Relaxed structures: C2/m Ni3Sn4(001) on Fm-3m NaCl(100)

3 cells of Ni3Sn4(001) on 5 of NaCl(100), with [130] along [01-3]; the film is strained by +2.4% and +2.3% in the plane and −1.7% along its normal. The learned potential PET-MAD placed the film on the substrate, for up to three pairs of terminations. DFT then relaxed up to 6 Å on each side of the interface, with the rest of the substrate held and the rest of the film rigid, and the same atoms of each slab alone.

The interface (35 Cl, 35 Na, 27 Ni and 36 Sn atoms), relaxed in r2SCAN+rVV10:
133
Lattice="3.9255 7.8509 0 -7.8509 3.9255 0 0 0 46.08" pbc="T T F"
Cl -1.96 1.96 6.825
Cl -5.885 5.886 6.825
Cl -1.96 5.886 6.825
Cl 1.966 5.886 6.825
Cl -1.96 9.811 6.825
Na -7.848 3.925 6.931
Na -3.922 3.925 6.931
Na 0.003 3.924 6.931
Na -3.922 7.85 6.931
Na 0.003 7.85 6.931
Na -1.952 1.968 9.639
Na -5.877 5.893 9.639
Na -1.952 5.893 9.639
Na 1.974 5.893 9.639
Na -1.952 9.819 9.639
Cl -7.848 3.925 9.67
Cl -3.923 3.925 9.67
Cl 0.002 3.925 9.67
Cl -3.923 7.85 9.67
Cl 0.003 7.85 9.67
Na 0 0 12.437
Cl -1.963 1.963 12.437
Na -3.926 3.925 12.437
Na 0 3.925 12.437
Cl -5.888 5.888 12.437
Cl -1.963 5.888 12.437
Cl 1.963 5.888 12.437
Na -3.925 7.851 12.437
Na 0 7.851 12.437
Cl -1.963 9.814 12.437
Cl 0 0 15.213
Na -1.963 1.963 15.213
Cl -3.926 3.925 15.213
Cl 0 3.925 15.213
Na -5.888 5.888 15.213
Na -1.963 5.888 15.213
Na 1.963 5.888 15.213
Cl -3.925 7.851 15.213
Cl 0 7.851 15.213
Na -1.963 9.814 15.213
Na 0 0 17.989
Cl -1.963 1.963 17.989
Na -3.926 3.925 17.989
Na 0 3.925 17.989
Cl -5.888 5.888 17.989
Cl -1.963 5.888 17.989
Cl 1.963 5.888 17.989
Na -3.925 7.851 17.989
Na 0 7.851 17.989
Cl -1.963 9.814 17.989
Cl -0.001 0.018 20.749
Cl -0.018 3.932 20.75
Na -5.869 5.888 20.747
Na 1.969 5.89 20.732
Na -1.951 9.823 20.726
Na -1.955 1.967 20.791
Cl -3.888 3.928 20.79
Na -1.965 5.917 20.787
Cl -3.919 7.857 20.761
Cl 0.017 7.862 20.782
Na 0.054 3.925 23.445
Cl -1.911 9.823 23.449
Cl -5.873 5.881 23.497
Cl 1.941 5.905 23.466
Na -3.952 7.905 23.548
Na 0.041 7.856 23.549
Na -3.924 11.738 23.48
Na -3.916 3.954 23.574
Cl -2.011 5.959 23.679
Cl -1.876 2.009 23.775
Ni -1.189 2.307 26.415
Ni -2.443 6.251 26.449
Sn -6.854 4.78 26.567
Sn -0.271 4.762 26.586
Sn -1.609 8.724 26.595
Ni -3.75 10.178 26.588
Sn -3.35 3.787 26.989
Sn 1.909 7.643 26.989
Sn -4.649 7.709 26.969
Ni -5.586 3.023 27.997
Ni 0.964 2.991 27.978
Ni -0.35 6.928 27.961
Sn -1.356 2.239 28.907
Sn -2.658 6.174 28.925
Sn -3.949 10.099 29.01
Sn -5.776 5.13 29.518
Sn 0.754 5.117 29.51
Sn -0.543 9.05 29.519
Ni -3.519 3.699 29.639
Ni -4.824 7.62 29.644
Ni 1.699 7.624 29.648
Ni -2.457 1.865 31.269
Ni -3.766 5.79 31.269
Ni 2.777 5.79 31.269
Sn -0.16 0.453 31.377
Sn -1.468 4.379 31.377
Sn -2.777 8.304 31.377
Sn -4.626 3.33 31.999
Sn -5.934 7.256 31.999
Sn 0.608 7.256 31.999
Ni -0.348 2.59 32.928
Ni -1.657 6.516 32.928
Ni -2.965 10.441 32.928
Sn -2.612 1.851 33.86
Sn -3.921 5.777 33.86
Sn 2.622 5.777 33.86
Sn -7.074 4.732 34.476
Sn -0.531 4.732 34.476
Sn -1.84 8.657 34.476
Ni -4.78 3.319 34.59
Ni -6.089 7.244 34.59
Ni 0.454 7.244 34.59
Ni -5.042 5.408 36.198
Ni 1.501 5.408 36.198
Ni 0.192 9.333 36.198
Sn -2.793 3.976 36.365
Sn -4.102 7.902 36.365
Sn 2.441 7.902 36.365
Sn 0.635 2.936 36.864
Sn -0.673 6.862 36.864
Sn -1.982 10.787 36.864
Ni -1.672 2.17 37.904
Ni -2.98 6.095 37.904
Ni -4.289 10.021 37.904
Sn -5.222 5.344 38.914
Sn 1.32 5.344 38.914
Sn 0.012 9.27 38.914
Sn -0.379 0.421 39.335
Ni 0.439 2.871 39.291
Sn -1.687 4.346 39.335
Ni -0.87 6.797 39.291
Sn -2.995 8.272 39.335
Ni -2.178 10.722 39.291

The strained slab of C2/m Ni3Sn4(001) alone (27 Ni and 36 Sn atoms), relaxed in r2SCAN+rVV10:
63
Lattice="3.9255 7.8509 0 -7.8509 3.9255 0 0 0 25.92" pbc="T T F"
Sn -6.815 4.796 6.531
Sn -0.273 4.796 6.531
Sn -1.582 8.721 6.531
Ni -1.1 2.339 6.605
Ni -2.409 6.265 6.605
Ni -3.717 10.19 6.605
Sn -3.284 3.791 6.989
Sn -4.593 7.717 6.989
Sn 1.95 7.717 6.989
Ni -5.544 3.04 7.99
Ni 0.999 3.04 7.99
Ni -0.31 6.965 7.99
Sn -1.301 2.272 9.023
Sn -2.609 6.197 9.023
Sn -3.918 10.123 9.023
Sn -5.758 5.149 9.515
Sn 0.785 5.149 9.515
Sn -0.524 9.074 9.515
Ni -3.506 3.718 9.677
Ni -4.814 7.643 9.677
Ni 1.728 7.643 9.677
Ni -2.435 1.889 11.302
Ni -3.744 5.815 11.302
Ni 2.799 5.815 11.302
Sn -0.138 0.477 11.41
Sn -1.446 4.403 11.41
Sn -2.755 8.328 11.41
Sn -4.604 3.354 12.032
Sn -5.912 7.28 12.032
Sn 0.63 7.28 12.032
Ni -0.326 2.614 12.961
Ni -1.635 6.54 12.961
Ni -2.943 10.465 12.961
Sn -2.59 1.876 13.893
Sn -3.899 5.801 13.893
Sn 2.644 5.801 13.893
Sn -7.052 4.756 14.509
Sn -0.509 4.756 14.509
Sn -1.818 8.681 14.509
Ni -4.758 3.343 14.623
Ni -6.067 7.269 14.623
Ni 0.476 7.269 14.623
Ni -5.02 5.432 16.231
Ni 1.522 5.432 16.231
Ni 0.214 9.357 16.231
Sn -2.771 4.001 16.398
Sn -4.08 7.926 16.398
Sn 2.463 7.926 16.398
Sn -5.885 2.961 16.898
Sn 0.657 2.961 16.898
Sn -0.651 6.886 16.898
Ni -1.65 2.194 17.938
Ni -2.958 6.12 17.938
Ni -4.267 10.045 17.938
Sn -5.2 5.369 18.948
Sn 1.342 5.369 18.948
Sn 0.034 9.294 18.948
Ni 0.461 2.896 19.324
Ni -0.848 6.821 19.324
Ni -2.156 10.747 19.324
Sn -0.357 0.445 19.368
Sn -1.665 4.37 19.368
Sn -2.974 8.296 19.368
